Relaxed structures from a DFT study of the aqueous cleavage of the Si-O bond of Si(OCH3)2(CH=CH2)-OCH3 by OH⁻; 3 further explicit waters

They can include metastable forms and fragments. Learned potentials proposed many of the starting structures.

The reactants' complex (5 C, 19 H, 7 O and 1 Si atoms, charge -1, singlet), relaxed in B3LYP-D4 in a continuum of water:
32
pbc="F F F"
C -1.94 0.478 3.094
C -1.74 1.076 1.908
Si -0.595 0.423 0.622
O -1.405 -0.367 -0.568
C -2.32 -1.454 -0.395
O 0.256 1.618 -0.11
C -0.285 2.751 -0.799
O 0.486 -0.637 1.247
C 1.5 -0.363 2.221
O 2.124 -1.223 -2.518
O 2.824 0.927 -1.172
O 1.373 -2.729 -0.495
O -0.275 -0.371 -3.188
H -2.64 0.877 3.837
H -1.411 -0.44 3.375
H -2.303 1.993 1.688
H -1.774 -2.38 -0.158
H -2.87 -1.589 -1.336
H -3.037 -1.239 0.414
H -1.009 3.287 -0.165
H 0.545 3.427 -1.045
H -0.782 2.434 -1.729
H 2.327 0.199 1.761
H 1.091 0.214 3.064
H 1.879 -1.324 2.594
H 2.724 -1.582 -3.187
H 1.968 1.185 -0.78
H 2.606 0.102 -1.714
H 1.04 -2.053 0.125
H 1.69 -2.194 -1.292
H -0.699 -0.338 -2.309
H 0.656 -0.71 -2.992

The products' complex (5 C, 19 H, 7 O and 1 Si atoms, charge -1, singlet), relaxed in B3LYP-D4 in a continuum of water:
32
pbc="F F F"
C -2.463 1.562 0.715
C -1.85 1.335 -0.458
Si -0.106 0.722 -0.621
O -0.117 -0.763 -1.402
C -0.648 -0.982 -2.707
O 0.594 1.798 -1.678
C 1.933 1.701 -2.156
O 0.113 -1.555 2.245
C -1.294 -1.651 2.419
O 0.683 0.537 0.748
O 0.706 2.416 2.61
O 3.013 -0.807 0.456
O 0.957 -2.914 -0.032
H -3.499 1.917 0.777
H -1.953 1.4 1.671
H -2.426 1.519 -1.377
H -0.488 -2.037 -2.974
H -1.73 -0.77 -2.737
H -0.143 -0.346 -3.453
H 2.658 1.856 -1.339
H 2.09 2.478 -2.918
H 2.125 0.715 -2.612
H -1.691 -0.79 2.986
H -1.821 -1.7 1.45
H -1.514 -2.571 2.982
H 0.314 -0.731 1.708
H -0.221 2.666 2.73
H 0.684 1.716 1.892
H 2.617 -1.673 0.247
H 2.206 -0.238 0.577
H 0.678 -2.607 0.862
H 0.589 -2.205 -0.609

An intermediate (5 C, 19 H, 7 O and 1 Si atoms, charge -1, singlet), relaxed in B3LYP-D4 in a continuum of water:
32
pbc="F F F"
C -1.949 0.638 1.549
C -1.225 -0.298 0.916
Si 0.006 -0.017 -0.487
O -0.285 -0.829 -1.942
C -0.343 -2.231 -2.128
O 0.994 -1.351 0.199
C 2.278 -1.676 -0.29
O -0.84 1.428 -1.145
C -2.102 1.354 -1.768
O 1.374 0.998 -0.323
O 1.292 -1.482 2.824
O -0.546 3.8 0.022
O 2.242 1.147 2.311
H -2.601 0.399 2.398
H -1.919 1.692 1.251
H -1.318 -1.325 1.295
H -0.881 -2.735 -1.309
H -0.88 -2.433 -3.069
H 0.661 -2.681 -2.205
H 2.386 -1.444 -1.364
H 2.464 -2.756 -0.157
H 3.07 -1.125 0.25
H -2.014 1.083 -2.836
H -2.601 2.336 -1.705
H -2.761 0.611 -1.285
H 1.219 1.885 -0.677
H 0.422 -1.453 3.249
H 1.097 -1.464 1.839
H -0.484 3.627 0.973
H -0.666 2.895 -0.386
H 1.945 0.27 2.635
H 1.966 1.137 1.365
